Relaxed point defects in BaV2SeO8 (Pnma)

Each is one defect in a periodic cell, named by the atoms that it adds and removes. Nearby atoms may have rearranged, and its site needn't be the most stable one. Unless it was free, the lattice is the bulk crystal's, which may come from another functional.

One interstitial O atom (Ba8O65Se8V16, charge -2), loosely relaxed in r2SCAN:
97
Lattice="0 5.3655 -9.0204 0 -5.3655 -9.0204 -14.0513 0 0" pbc="T T T"
O -4.337 0.123 -17.38
O -1.557 -0.087 -17.219
O -6.83 -1.416 -15.552
Se -8.474 -1.277 -15.47
Ba -5.829 1.367 -15.29
O -3.075 1.276 -15.243
O -4.324 -1.302 -14.561
O -8.536 0.095 -14.383
O -11.225 -0.047 -14.216
O -0.622 1.292 -14.139
V -10.04 1.347 -14.048
V -2.234 1.332 -13.78
V -11.754 -1.385 -13.163
V -4.053 -1.347 -12.971
O -5.382 2.734 -12.86
O -2.66 2.788 -12.902
O -2.74 -2.607 -12.839
O -2.74 -0.066 -12.782
O -5.498 -2.712 -12.679
O -13.314 -1.212 -12.678
O -5.455 -0.009 -12.573
O -9.806 1.361 -12.459
O -10.813 -1.436 -11.759
Ba -7.997 -1.392 -11.618
O -7.307 1.469 -11.534
Se -5.693 1.167 -11.27
O -0.175 -3.89 -11.109
O -0.221 1.377 -11.088
Se -12.591 -4.083 -11.002
Se -12.628 1.26 -11.004
O -3.941 -1.466 -10.762
Ba -1.207 -1.32 -10.763
Ba -1.232 4.072 -10.843
O -3.931 4.035 -10.745
O -2.699 -3.973 -10.062
O -6.078 -0.053 -10.031
O -2.77 1.174 -10.043
O -12.53 -0.11 -9.911
O -12.239 -2.882 -9.766
O -12.347 2.514 -9.804
O -6.168 -2.524 -9.673
O -9.814 0.024 -9.71
O -6.385 4.001 -9.696
O -9.529 -2.497 -9.554
O -9.651 2.881 -9.649
V -11.112 4.019 -9.559
V -11.02 -1.356 -9.532
V -4.954 -1.419 -9.435
V -4.78 4.026 -9.298
V -9.335 -4.033 -8.674
V -9.335 1.419 -8.696
V -2.967 -3.972 -8.462
V -3.039 1.208 -8.44
O -4.309 2.589 -8.35
O -7.797 -4.32 -8.185
O -4.033 -2.612 -8.235
O -4.232 -0.033 -8.219
O -7.769 1.348 -8.221
O -1.536 2.649 -8.213
O -1.362 -2.76 -8.122
O -1.481 -0.09 -8.138
O -11.301 -1.298 -7.951
O -11.364 4.065 -7.968
O -10.255 -3.972 -7.262
O -10.251 1.44 -7.279
Ba -13.021 -4.142 -7.195
Ba -13.035 1.308 -7.199
Se -1.477 3.952 -7.066
Se -1.367 -1.415 -6.997
O -13.771 -1.366 -6.755
O -6.903 -1.397 -6.761
O -13.879 3.968 -6.793
Se -8.54 -1.273 -6.527
Ba -5.834 1.293 -6.315
O -3.099 1.35 -6.244
O -4.241 -1.316 -5.716
O -8.532 0.097 -5.436
O -8.751 -2.528 -5.318
O -11.237 -0.034 -5.242
O -8.786 2.84 -5.245
O -11.495 -2.871 -5.134
O -0.636 1.326 -5.137
O -11.503 2.495 -5.08
V -10.042 1.345 -5.031
V -2.251 1.311 -4.773
V -11.823 -1.38 -4.221
V -4.183 -1.435 -4.103
O -13.39 -1.225 -3.762
O -2.709 -0.057 -3.825
O -5.451 0.038 -3.807
O -9.788 1.268 -3.445
O -10.921 -1.414 -2.796
Ba -8.12 -1.34 -2.738
Se -5.603 1.277 -2.57
O -7.27 1.221 -2.496
O -12.608 -0.116 -0.924
O -9.934 0.047 -0.737

One interstitial O atom (Ba8O65Se8V16, charge -1, atomic moments summing to 0.8 μB), loosely relaxed in r2SCAN:
97
Lattice="0 5.3655 -9.0204 0 -5.3655 -9.0204 -14.0513 0 0" pbc="T T T"
O -4.352 0.11 -17.386
O -1.595 -0.1 -17.215
O -6.84 -1.426 -15.567
Se -8.486 -1.27 -15.469
Ba -5.869 1.33 -15.328
O -3.108 1.296 -15.233
O -4.295 -1.358 -14.574
O -8.514 0.116 -14.394
O -11.206 -0.057 -14.243
O -0.641 1.273 -14.171
V -10.046 1.35 -14.045
V -2.24 1.319 -13.788
V -11.766 -1.379 -13.183
V -4.019 -1.383 -12.986
O -2.642 2.767 -12.859
O -2.715 -2.633 -12.841
O -2.744 -0.082 -12.793
O -5.475 -2.716 -12.67
O -13.332 -1.187 -12.724
O -5.469 0 -12.673
O -5.338 2.647 -12.745
O -9.83 1.338 -12.453
O -10.845 -1.433 -11.767
O -7.349 1.484 -11.65
Ba -8.053 -1.352 -11.648
Se -5.723 1.229 -11.466
O -0.167 -3.893 -11.13
O -0.214 1.38 -11.101
Se -12.583 -4.095 -10.997
Se -12.619 1.253 -10.997
O -3.908 -1.466 -10.772
Ba -1.158 -1.322 -10.777
Ba -1.164 4.049 -10.81
O -3.892 4.003 -10.731
O -2.71 -4.002 -10.072
O -5.957 0.124 -10.069
O -2.817 1.185 -10.053
O -12.555 -0.124 -9.913
O -12.252 -2.889 -9.761
O -12.352 2.503 -9.786
O -6.264 -2.244 -9.695
O -9.841 0.033 -9.719
O -6.363 3.96 -9.722
O -9.537 -2.493 -9.575
O -9.645 2.882 -9.628
V -11.026 -1.362 -9.533
V -11.116 4.009 -9.544
V -4.876 -1.366 -9.416
V -4.771 4.001 -9.295
V -9.32 -4.025 -8.693
V -9.331 1.406 -8.69
V -2.974 -4 -8.478
V -3.033 1.22 -8.449
O -4.07 -2.624 -8.281
O -4.3 2.586 -8.321
O -7.765 -4.314 -8.248
O -1.502 -0.092 -8.162
O -4.241 -0.038 -8.188
O -7.759 1.296 -8.236
O -1.552 2.624 -8.202
O -1.396 -2.773 -8.133
O -11.302 -1.301 -7.95
O -11.368 4.064 -7.954
O -10.213 -3.956 -7.266
O -10.23 1.432 -7.263
Ba -12.995 -4.138 -7.203
Ba -12.999 1.284 -7.208
Se -1.488 3.938 -7.056
Se -1.395 -1.419 -7.016
O -13.804 -1.374 -6.772
O -13.89 3.961 -6.826
O -6.885 -1.419 -6.681
Se -8.527 -1.27 -6.489
Ba -5.869 1.294 -6.299
O -3.097 1.316 -6.22
O -4.276 -1.348 -5.588
O -8.515 0.114 -5.411
O -8.775 -2.508 -5.272
O -11.22 -0.044 -5.236
O -0.629 1.315 -5.155
O -8.792 2.86 -5.229
O -11.511 -2.88 -5.132
O -11.513 2.489 -5.082
V -10.046 1.349 -5.023
V -2.229 1.291 -4.774
V -11.83 -1.386 -4.221
V -4.08 -1.397 -3.987
O -13.405 -1.212 -3.791
O -2.681 -0.095 -3.801
O -5.406 0.025 -3.702
O -9.791 1.278 -3.435
O -10.95 -1.428 -2.782
Ba -8.182 -1.283 -2.705
O -7.265 1.262 -2.475
Se -5.604 1.312 -2.513
O -12.627 -0.127 -0.911
O -9.953 0.051 -0.737

One interstitial Ba atom (Ba9O64Se8V16, charge +2), loosely relaxed in r2SCAN:
97
Lattice="0 5.3655 -9.0204 0 -5.3655 -9.0204 -14.0513 0 0" pbc="T T T"
O -4.312 0.087 -17.305
O -1.557 -0.041 -17.158
Se -8.443 -1.339 -15.654
O -6.791 -1.341 -15.577
Ba -5.851 1.334 -15.273
O -3.12 1.43 -15.315
O -4.173 -1.348 -14.718
O -8.688 -0.009 -14.527
O -11.439 0.075 -14.267
O -0.668 1.628 -14.233
V -10.111 1.284 -14.012
V -2.257 1.441 -13.863
V -11.913 -1.328 -13.29
V -3.86 -1.349 -13.142
O -2.564 -2.622 -13.024
O -13.512 -1.324 -12.957
O -2.553 -0.087 -13.024
O -5.301 -2.745 -12.824
O -5.297 0.045 -12.816
O -2.891 2.727 -12.801
O -5.61 2.655 -12.606
O -9.843 1.091 -12.436
Ba -8.162 -1.353 -12.23
O -11.044 -1.332 -11.836
Se -5.519 1.246 -11.558
O -7.174 -3.799 -11.315
O -7.153 1.075 -11.271
O -0.185 -4.072 -11.184
O -0.189 1.403 -11.17
Se -12.599 -4.09 -11.03
Se -12.601 1.424 -11.022
O -3.312 -1.345 -10.889
Ba -0.816 -1.337 -10.786
Ba -1.256 4.024 -10.811
O -4.059 4.018 -10.702
O -5.776 -1.396 -10.492
O -2.692 -4.181 -10.092
O -2.697 1.481 -10.091
O -12.457 -2.73 -9.898
O -12.462 0.059 -9.895
O -12.461 2.664 -9.792
O -9.743 -2.594 -9.674
O -9.758 -0.051 -9.667
V -4.354 -1.361 -9.602
V -11.157 -1.334 -9.596
O -9.747 2.787 -9.643
V -11.128 4.038 -9.487
O -6.457 4.028 -9.478
V -4.835 4.021 -9.213
Ba -7.539 -1.3 -8.914
V -9.381 -4.025 -8.674
V -9.405 1.377 -8.664
V -2.945 -4.072 -8.508
O -4.294 -2.74 -8.506
O -4.336 0.045 -8.539
V -2.962 1.366 -8.509
O -1.625 -0.054 -8.253
O -4.319 2.581 -8.289
O -7.777 -3.901 -8.225
O -1.59 -2.671 -8.247
O -7.802 1.264 -8.208
O -1.561 2.693 -8.133
O -11.397 -1.335 -8.007
O -11.319 4.042 -7.892
O -10.262 -3.947 -7.251
Ba -13.017 -4.006 -7.224
Ba -13.029 1.315 -7.225
O -10.288 1.289 -7.244
Se -1.466 -1.359 -7.081
O -13.867 -1.342 -6.96
Se -1.431 4.011 -6.978
O -13.836 4.013 -6.826
O -7.024 -1.33 -6.42
O -3.134 1.224 -6.301
Ba -5.858 1.355 -6.248
Se -8.678 -1.338 -6.061
O -4.449 -1.361 -5.534
O -8.698 2.697 -5.507
O -0.678 1.043 -5.22
O -11.453 2.626 -5.242
O -11.361 -2.757 -5.094
O -11.38 0.088 -5.094
O -8.661 -2.682 -5.005
O -8.677 0.008 -5.006
V -10.129 1.41 -4.994
V -2.267 1.22 -4.85
V -11.802 -1.337 -4.109
V -4.195 -1.353 -3.938
O -2.886 -0.072 -3.788
O -13.377 -1.348 -3.655
O -5.601 0.009 -3.598
O -9.856 1.605 -3.418
O -10.885 -1.332 -2.697
Ba -8.064 -1.337 -2.52
Se -5.532 1.419 -2.548
O -12.464 0.035 -0.778
O -9.744 -0.073 -0.623

One interstitial Se atom (Ba8O64Se9V16, charge +6), loosely relaxed in r2SCAN:
97
Lattice="0 5.3655 -9.0204 0 -5.3655 -9.0204 -14.0513 0 0" pbc="T T T"
O -4.239 0.065 -17.09
O -1.579 0.015 -17.009
O -8.816 -0.39 -16.855
Se -1.517 -1.305 -15.843
O -13.911 -1.35 -15.729
O -6.579 -1.15 -15.539
Se -8.196 -1.003 -15.45
O -2.935 1.405 -15.033
Ba -5.601 1.482 -14.879
O -11.26 0.104 -14.537
O -4.321 -1.252 -14.364
O -8.552 0.109 -14.245
V -10.158 1.459 -14.093
O -0.544 1.598 -13.895
V -2.15 1.419 -13.555
V -11.851 -1.239 -13.453
O -13.379 -1.088 -12.886
V -4.046 -1.237 -12.783
O -2.67 -0.071 -12.682
O -2.895 -2.646 -12.636
O -2.862 2.745 -12.578
O -5.681 -2.701 -12.503
O -9.978 1.519 -12.508
O -5.48 0.073 -12.433
O -5.571 2.728 -12.382
O -10.903 -1.078 -12.063
Ba -8.06 -1.365 -11.708
Se -12.941 1.269 -11.333
Se -5.725 1.363 -11.269
O -7.388 1.327 -11.245
O -0.381 -4.045 -11.129
O -0.507 1.331 -11.094
O -7.204 -4.136 -10.92
Ba -1.253 -1.43 -10.716
O -10.892 -2.942 -10.618
O -3.964 -1.316 -10.573
Ba -1.393 4.005 -10.548
O -4.163 4.129 -10.436
O -12.636 -0.077 -10.164
O -12.514 2.524 -10.159
V -11.198 -1.182 -9.977
O -2.75 -4.004 -9.898
O -2.884 1.455 -9.897
O -9.745 2.778 -9.915
V -11.209 3.833 -9.885
O -9.744 -0.245 -9.746
O -6.413 -1.391 -9.544
O -6.695 4.419 -9.44
Se -10.481 -4.027 -9.327
V -7.608 -4.769 -9.184
V -4.825 -1.329 -9.128
O -8.947 -3.361 -9.001
V -4.935 4.137 -8.975
V -9.324 1.347 -8.885
O -11.586 -1.767 -8.497
O -6.598 -3.942 -8.288
V -2.929 -3.944 -8.302
O -7.796 1.321 -8.334
V -3.076 1.357 -8.306
O -11.467 4.046 -8.319
O -4.415 0.131 -8.179
O -4.504 2.678 -8.168
O -4.221 -2.698 -8.114
O -1.652 0.017 -8.061
O -1.5 -2.609 -8.027
O -1.726 2.766 -7.99
O -10.324 1.365 -7.534
Ba -13.169 1.435 -7.324
Ba -13.258 -4.037 -7.195
Se -1.471 -1.269 -6.871
Se -8.487 -1.298 -6.799
O -13.872 -1.21 -6.657
O -6.865 -1.446 -6.56
Ba -5.993 1.313 -6.194
O -3.246 1.364 -6.081
O -8.742 2.88 -5.945
O -8.982 -2.631 -5.687
O -8.72 0.016 -5.67
O -4.367 -1.375 -5.38
O -11.363 0.062 -5.403
V -10.08 1.433 -5.377
O -11.645 -2.781 -5.319
O -11.475 2.6 -5.316
O -0.779 1.424 -5.065
V -2.371 1.36 -4.647
V -11.965 -1.268 -4.491
O -9.544 1.538 -3.863
V -4.119 -1.339 -3.793
O -13.478 -0.725 -3.631
O -2.854 -0.057 -3.63
O -5.603 0.052 -3.527
O -10.989 -1.371 -3.165
Ba -8.159 -1.47 -3.07
Se -13.001 0.799 -2.713
Se -5.497 1.355 -2.419
O -12.483 -0.046 -1.267
O -9.861 -0.018 -1.154

One interstitial Se atom (Ba8O64Se9V16, charge +4), loosely relaxed in r2SCAN:
97
Lattice="0 5.3655 -9.0204 0 -5.3655 -9.0204 -14.0513 0 0" pbc="T T T"
O -4.226 0.073 -17.334
O -1.544 0.075 -17.167
O -6.88 -1.244 -15.672
Se -8.524 -1.374 -15.582
O -3.063 1.383 -15.258
Ba -5.797 1.426 -15.226
O -4.293 -1.406 -14.572
O -8.805 -0.159 -14.313
O -0.635 1.42 -14.172
O -11.54 0.339 -14.143
V -9.956 1.33 -14.107
V -2.23 1.38 -13.801
V -11.849 -1.181 -13.297
V -4.003 -1.341 -12.99
O -13.417 -1.343 -12.918
O -2.707 -0.077 -12.867
O -2.728 -2.636 -12.797
O -2.814 2.756 -12.804
O -5.53 -2.766 -12.662
O -5.44 -0.011 -12.733
O -5.511 2.614 -12.631
O -9.734 1.364 -12.502
O -10.955 -1.172 -11.778
Ba -8.104 3.468 -11.825
Ba -8.059 -1.349 -11.739
Se -5.411 1.241 -11.516
Se -12.83 2.039 -11.414
O -0.301 1.486 -11.164
Se -12.5 -4.031 -11.133
O -7.176 -4.014 -11.148
O -7.015 1.165 -11.1
Ba -1.143 -1.252 -10.814
O -3.973 -1.315 -10.745
O -4.121 4.087 -10.68
Ba -1.391 4.086 -10.74
O -12.628 -2.509 -10.276
O -2.663 -3.956 -10.071
O -2.773 1.42 -10.041
O -12.675 3.109 -10.044
V -11.324 -1.116 -9.947
O -9.303 -3.371 -9.81
O -10.11 2.456 -9.758
O -6.601 4.594 -9.7
V -7.933 -4.816 -9.602
O -6.398 -1.476 -9.577
O -9.673 -0.389 -9.644
O -12.365 0.083 -9.629
O -9.262 4.821 -9.649
V -11.027 4.046 -9.531
V -4.795 -1.339 -9.268
V -4.918 4.166 -9.229
V -9.453 1.178 -8.703
V -2.864 -3.907 -8.473
V -3.052 1.401 -8.456
O -11.117 -2.069 -8.363
O -4.521 2.678 -8.41
O -4.262 -2.743 -8.302
O -4.354 0.131 -8.33
O -7.896 1.506 -8.323
Se -9.579 -2.898 -8.173
O -1.528 -2.556 -8.18
O -1.585 0.078 -8.17
O -7.607 -4.231 -8.1
O -1.751 2.843 -8.147
O -11.294 3.996 -7.955
O -10.215 -4.175 -7.282
Ba -13.014 -3.988 -7.311
O -10.278 1.118 -7.228
Ba -13.032 1.503 -7.208
Se -1.4 -1.223 -7.01
Se -1.512 4.125 -6.976
O -13.8 -1.232 -6.872
O -13.916 4.05 -6.831
O -6.876 -1.065 -6.442
Se -8.508 -1.149 -6.264
Ba -5.937 1.48 -6.331
O -3.173 1.394 -6.246
O -4.349 -1.409 -5.6
O -8.578 2.603 -5.476
O -8.503 -2.745 -5.436
O -11.063 -2.483 -5.321
O -11.275 2.83 -5.261
O -0.727 1.209 -5.147
O -11.585 0.287 -4.996
V -10.057 1.464 -4.96
O -8.815 -0.073 -4.926
V -2.325 1.316 -4.791
V -11.704 -1.284 -4.26
V -4.139 -1.382 -4.011
O -2.91 -0.053 -3.796
O -5.624 -0.026 -3.677
O -13.232 -1.953 -3.578
O -9.857 1.671 -3.384
O -10.793 -1.259 -2.875
Se -5.475 1.271 -2.568
O -0.049 0.964 -2.064
O -11.88 0.363 -0.769

One interstitial Se atom (Ba8O64Se9V16, charge +5, atomic moments summing to 0.9 μB), loosely relaxed in r2SCAN:
97
Lattice="0 5.3655 -9.0204 0 -5.3655 -9.0204 -14.0513 0 0" pbc="T T T"
O -4.183 0.032 -17.304
O -1.525 0.078 -17.162
O -6.882 -1.244 -15.676
Se -8.524 -1.383 -15.604
O -3.035 1.396 -15.255
Ba -5.753 1.334 -15.216
O -4.311 -1.389 -14.557
O -8.84 -0.185 -14.319
O -11.553 0.345 -14.132
V -9.972 1.297 -14.068
O -0.623 1.402 -14.134
V -2.224 1.39 -13.787
V -11.856 -1.192 -13.303
V -4.005 -1.338 -12.976
O -13.413 -1.362 -12.909
O -2.714 -2.614 -12.805
O -2.739 -0.051 -12.846
O -2.807 2.786 -12.812
O -5.528 -2.795 -12.669
O -5.475 -0.04 -12.692
O -5.51 2.591 -12.638
O -9.74 1.361 -12.472
O -10.946 -1.172 -11.794
Ba -8.088 3.502 -11.812
Ba -8.033 -1.339 -11.74
Se -5.434 1.234 -11.5
Se -12.828 2.056 -11.429
O -0.303 1.531 -11.163
Se -12.496 -4 -11.138
O -7.165 -3.99 -11.087
O -7.041 1.192 -11.087
Ba -1.165 -1.232 -10.807
O -3.978 -1.341 -10.738
O -4.161 4.064 -10.652
Ba -1.407 4.116 -10.749
O -12.61 -2.475 -10.266
O -2.661 -3.966 -10.069
O -12.646 3.14 -10.067
V -11.333 -1.075 -9.982
O -2.772 1.401 -10.033
O -9.355 -3.25 -9.799
O -10.053 2.523 -9.75
O -12.366 0.131 -9.683
O -9.269 4.929 -9.68
V -7.875 -4.81 -9.559
O -6.401 -1.447 -9.575
O -9.691 -0.37 -9.638
O -6.624 4.613 -9.602
V -11.028 4.079 -9.542
V -4.797 -1.358 -9.259
V -4.909 4.14 -9.179
V -9.446 1.204 -8.71
V -2.853 -3.904 -8.471
V -3.037 1.374 -8.446
O -4.523 2.65 -8.384
O -4.284 -2.787 -8.309
O -11.176 -2.009 -8.322
O -4.33 0.101 -8.314
O -7.89 1.474 -8.304
Se -9.691 -2.867 -8.191
O -1.536 -2.547 -8.185
O -1.754 2.843 -8.155
O -7.634 -4.105 -8.085
O -1.56 0.082 -8.149
O -11.291 4.042 -7.965
O -10.223 -4.165 -7.289
Ba -13.071 -4.007 -7.304
O -10.293 1.13 -7.247
Ba -13.082 1.494 -7.22
Se -1.397 -1.229 -6.995
Se -1.526 4.12 -6.977
O -13.798 -1.256 -6.857
O -13.931 4.035 -6.799
O -6.792 -1.142 -6.538
Se -8.399 -1.314 -6.289
Ba -5.927 1.464 -6.319
O -3.169 1.4 -6.241
O -4.366 -1.407 -5.601
O -8.583 2.586 -5.517
O -8.399 -2.821 -5.412
O -10.976 -2.487 -5.33
O -11.276 2.82 -5.27
O -8.822 -0.16 -5.085
O -0.741 1.151 -5.121
O -11.587 0.271 -5.047
V -10.078 1.455 -5.049
V -2.338 1.313 -4.777
V -11.674 -1.285 -4.285
V -4.164 -1.392 -4.012
O -2.989 -0.02 -3.769
O -13.2 -1.951 -3.619
O -5.694 -0.058 -3.649
O -9.797 1.562 -3.471
O -10.779 -1.223 -2.894
Se -5.469 1.255 -2.57
O -0.044 1.005 -2.062
O -11.878 0.401 -0.775

O in place of one Ba atom (Ba7O65Se8V16, charge +4, atomic moments summing to 1.7 μB), loosely relaxed in r2SCAN:
96
Lattice="0 5.3655 -9.0204 0 -5.3655 -9.0204 -14.0513 0 0" pbc="T T T"
O -4.118 0.037 -17.255
O -1.436 0.027 -17.206
O -6.769 -1.382 -15.68
O -13.914 -1.266 -15.532
Ba -5.841 1.282 -15.322
O -2.53 1.341 -15.063
O -4.249 -1.21 -14.573
O -8.574 -0.187 -14.268
O -11.282 0.119 -14.022
V -9.795 1.125 -13.947
V -2.102 1.371 -13.47
V -11.734 -1.396 -13.225
O -0.276 1.29 -13.217
V -4.098 -1.371 -12.977
O -2.65 -2.497 -12.891
O -5.392 -2.775 -12.765
O -13.32 -1.456 -12.802
O -2.821 0.043 -12.662
O -5.37 2.597 -12.728
O -2.682 2.811 -12.743
O -5.498 -0.035 -12.608
O -9.673 1.348 -12.365
O -10.85 -1.447 -11.782
O -0.194 1.387 -11.767
Ba -8.041 -1.336 -11.628
Se -5.53 1.339 -11.507
O -7.189 -3.984 -11.315
O -7.167 1.412 -11.298
O -0.217 -3.889 -11.212
Se -12.457 1.321 -11.236
Se -12.625 -4.024 -11.14
Ba -1.143 -1.397 -10.785
Ba -1.164 4.22 -10.815
O -3.922 -1.449 -10.728
O -3.923 4.072 -10.742
O -12.656 0.009 -10.182
O -2.668 -3.997 -10.055
O -12.653 2.56 -10.091
O -2.509 1.323 -9.973
O -12.284 -2.832 -9.88
O -9.846 -0.016 -9.803
O -9.902 2.822 -9.8
V -11.136 -1.322 -9.661
V -11.261 4.027 -9.651
O -6.323 -1.359 -9.552
O -6.335 4.19 -9.634
O -9.618 -2.506 -9.525
V -4.74 4.069 -9.275
V -4.714 -1.408 -9.247
V -9.349 1.401 -8.816
V -9.586 -4.019 -8.732
V -2.863 -4.004 -8.463
O -7.767 1.445 -8.39
V -2.948 1.354 -8.415
O -4.289 2.565 -8.389
O -4.143 0.002 -8.301
O -4.225 -2.808 -8.227
O -1.509 -2.575 -8.189
O -8.107 -4.296 -8.12
O -11.536 -1.06 -8.128
O -1.5 2.785 -8.128
O -11.584 3.955 -8.085
O -1.371 0.015 -8.039
O -10.201 1.35 -7.371
Ba -12.965 1.43 -7.249
O -10.543 -4.026 -7.126
Se -1.368 -1.349 -6.991
Se -1.447 4.121 -7.036
O -11.697 -3.288 -6.771
Se -8.511 -1.453 -6.551
O -13.769 -1.428 -6.605
O -6.864 -1.445 -6.649
Se -8.4 3.873 -6.517
Ba -5.908 1.226 -6.378
O -3.098 1.416 -6.258
O -4.257 -1.369 -5.586
O -11.34 -2.832 -5.489
O -8.647 -2.8 -5.403
O -8.718 -0.167 -5.398
O -8.485 2.535 -5.424
O -11.465 0.124 -5.31
O -11.206 2.655 -5.286
O -0.66 1.29 -5.19
V -9.994 1.298 -5.114
V -2.244 1.39 -4.8
V -12.01 -1.319 -4.503
V -4.104 -1.297 -3.986
O -13.581 -1.231 -3.994
O -2.82 -0.001 -3.821
O -5.545 -0.038 -3.684
O -9.788 1.254 -3.522
O -11.085 -1.506 -3.139
Ba -8.159 -1.329 -2.697
Se -5.558 1.301 -2.537
O -12.613 -0.135 -1.173
O -10.038 0.046 -0.79

O in place of one Ba atom (Ba7O65Se8V16, charge -2), loosely relaxed in r2SCAN:
96
Lattice="0 5.3655 -9.0204 0 -5.3655 -9.0204 -14.0513 0 0" pbc="T T T"
O -1.621 -0.051 -17.283
O -4.307 0.088 -17.325
Se -8.432 -1.315 -15.548
Ba -5.88 1.339 -15.329
O -13.913 1.218 -15.191
O -3.006 1.342 -15.175
O -4.245 -1.307 -14.542
O -8.483 -0.008 -14.407
O -11.229 0.01 -14.246
V -10.036 1.338 -14.141
O -0.535 1.347 -14.065
V -2.239 1.35 -13.701
V -11.805 -1.355 -13.291
O -13.402 -1.281 -12.882
V -4.006 -1.346 -12.946
O -2.666 -2.622 -12.833
O -5.432 -2.709 -12.674
O -2.707 -0.073 -12.745
O -5.454 0.022 -12.657
O -5.451 2.662 -12.658
O -2.709 2.762 -12.742
O -9.707 1.334 -12.549
O -10.921 -1.375 -11.857
Ba -8.161 -1.298 -11.758
Se -5.578 1.342 -11.514
O -7.228 1.345 -11.347
O -0.152 -4.024 -11.231
O -0.248 1.352 -11.163
Se -12.557 -4.03 -11.004
Se -12.64 1.337 -11.049
Ba -1.068 -1.387 -10.782
Ba -1.068 4.071 -10.782
O -3.867 -1.366 -10.712
O -3.871 4.049 -10.713
O -2.759 -4.022 -10.132
O -2.809 1.344 -10.086
O -12.461 -2.679 -9.905
O -12.509 0.01 -9.919
O -12.476 2.645 -9.903
O -6.366 -1.436 -9.769
O -9.761 -0.054 -9.77
O -9.718 2.756 -9.755
O -6.371 4.134 -9.767
O -9.731 -2.6 -9.695
V -11.084 -1.366 -9.557
V -11.067 4.044 -9.559
V -4.787 -1.378 -9.294
V -4.792 4.062 -9.294
V -9.265 1.339 -8.785
V -9.246 -4.019 -8.717
V -2.915 -4.026 -8.532
V -3.046 1.349 -8.495
O -7.633 -4.025 -8.369
O -7.671 1.313 -8.375
O -4.434 2.597 -8.353
O -4.313 -2.777 -8.311
O -4.408 0.076 -8.342
O -1.632 -2.632 -8.248
O -1.699 -0.033 -8.203
O -1.735 2.738 -8.197
O -11.289 -1.255 -7.976
O -11.268 3.941 -7.978
O -10.035 -4.019 -7.251
Ba -12.885 1.307 -7.285
O -10.131 1.345 -7.331
Se -1.41 -1.354 -7.057
O -13.797 3.85 -7.092
Se -1.365 4.053 -7.062
O -13.837 -1.22 -6.989
O -6.777 -1.319 -6.712
O -6.782 3.986 -6.717
Se -8.429 -1.352 -6.529
Ba -5.932 1.341 -6.309
O -3.183 1.343 -6.221
O -4.253 -1.368 -5.518
O -8.511 -2.646 -5.375
O -8.564 -0.012 -5.39
O -8.596 2.725 -5.376
O -0.663 1.352 -5.286
O -11.273 -2.738 -5.209
O -11.319 0.062 -5.239
O -11.354 2.58 -5.234
V -9.997 1.339 -5.095
V -2.243 1.345 -4.821
V -11.797 -1.35 -4.26
V -4.011 -1.327 -3.923
O -13.392 -1.388 -3.838
O -2.665 -0.06 -3.815
O -5.434 0.03 -3.648
O -9.758 1.337 -3.502
O -10.904 -1.332 -2.833
Ba -8.152 -1.371 -2.74
Se -5.626 1.347 -2.505
O -7.282 1.347 -2.447
O -12.465 -0.025 -0.897
O -9.738 -0.063 -0.683

O in place of one Ba atom (Ba7O65Se8V16, charge +3, atomic moments summing to 0.8 μB), loosely relaxed in r2SCAN:
96
Lattice="0 5.3655 -9.0204 0 -5.3655 -9.0204 -14.0513 0 0" pbc="T T T"
O -4.151 0.051 -17.274
O -1.477 0.011 -17.229
O -6.778 -1.364 -15.664
O -13.925 -1.321 -15.612
Se -8.409 -1.486 -15.529
Ba -5.822 1.292 -15.331
O -2.528 1.349 -15.062
O -4.27 -1.212 -14.557
O -8.61 -0.187 -14.264
O -11.313 0.127 -14.021
V -9.831 1.142 -13.952
V -2.095 1.369 -13.473
V -11.744 -1.391 -13.226
O -0.272 1.286 -13.207
V -4.099 -1.369 -12.964
O -2.662 -2.507 -12.885
O -5.406 -2.772 -12.751
O -13.321 -1.467 -12.783
O -2.816 0.037 -12.669
O -5.378 2.598 -12.715
O -2.683 2.803 -12.739
O -5.501 -0.031 -12.598
O -9.706 1.367 -12.37
O -10.845 -1.437 -11.789
O -0.194 1.379 -11.757
Ba -8.043 -1.35 -11.639
Se -5.555 1.34 -11.498
O -7.191 -3.993 -11.305
O -7.198 1.405 -11.32
O -0.208 -3.897 -11.204
Se -12.453 1.328 -11.23
Se -12.616 -4.029 -11.127
Ba -1.143 -1.405 -10.787
Ba -1.156 4.219 -10.797
O -3.915 -1.446 -10.727
O -3.923 4.073 -10.746
O -12.645 0.013 -10.18
O -2.684 -4.008 -10.1
O -12.638 2.566 -10.084
O -2.559 1.316 -10.03
O -12.284 -2.823 -9.879
O -9.827 -0.016 -9.809
O -9.875 2.815 -9.797
V -11.123 -1.324 -9.662
O -6.323 -1.37 -9.562
V -11.227 4.036 -9.649
O -6.343 4.165 -9.64
O -9.614 -2.507 -9.527
V -4.743 4.069 -9.278
V -4.712 -1.41 -9.244
V -9.339 1.393 -8.813
V -9.568 -4.008 -8.7
V -2.841 -4.017 -8.503
V -2.936 1.36 -8.458
O -7.754 1.436 -8.385
O -4.293 2.57 -8.393
O -4.159 0.013 -8.312
O -4.225 -2.811 -8.24
O -1.531 -2.589 -8.227
O -1.526 2.764 -8.165
O -8.08 -4.276 -8.1
O -11.512 -1.048 -8.131
O -1.411 0.021 -8.088
O -11.536 3.947 -8.084
O -10.197 1.343 -7.372
Ba -12.986 1.437 -7.242
O -10.528 -4.018 -7.122
Se -1.367 -1.348 -7.023
Se -1.464 4.094 -7.028
O -11.705 -3.287 -6.754
O -13.789 -1.393 -6.674
O -6.853 -1.43 -6.644
Se -8.5 -1.456 -6.533
Ba -5.898 1.239 -6.384
O -3.107 1.406 -6.256
O -4.265 -1.378 -5.573
O -11.299 -2.796 -5.468
O -8.616 -2.807 -5.392
O -8.718 -0.167 -5.385
O -8.488 2.533 -5.425
O -11.47 0.134 -5.286
O -11.204 2.665 -5.288
O -0.666 1.283 -5.184
V -10.011 1.294 -5.108
V -2.253 1.384 -4.804
V -11.982 -1.324 -4.458
V -4.099 -1.303 -3.972
O -13.537 -1.257 -3.929
O -2.816 -0.01 -3.819
O -5.543 -0.034 -3.681
O -9.787 1.268 -3.516
O -11.035 -1.477 -3.096
Ba -8.16 -1.322 -2.701
Se -5.559 1.3 -2.529
O -12.597 -0.124 -1.14
O -10.008 0.05 -0.767
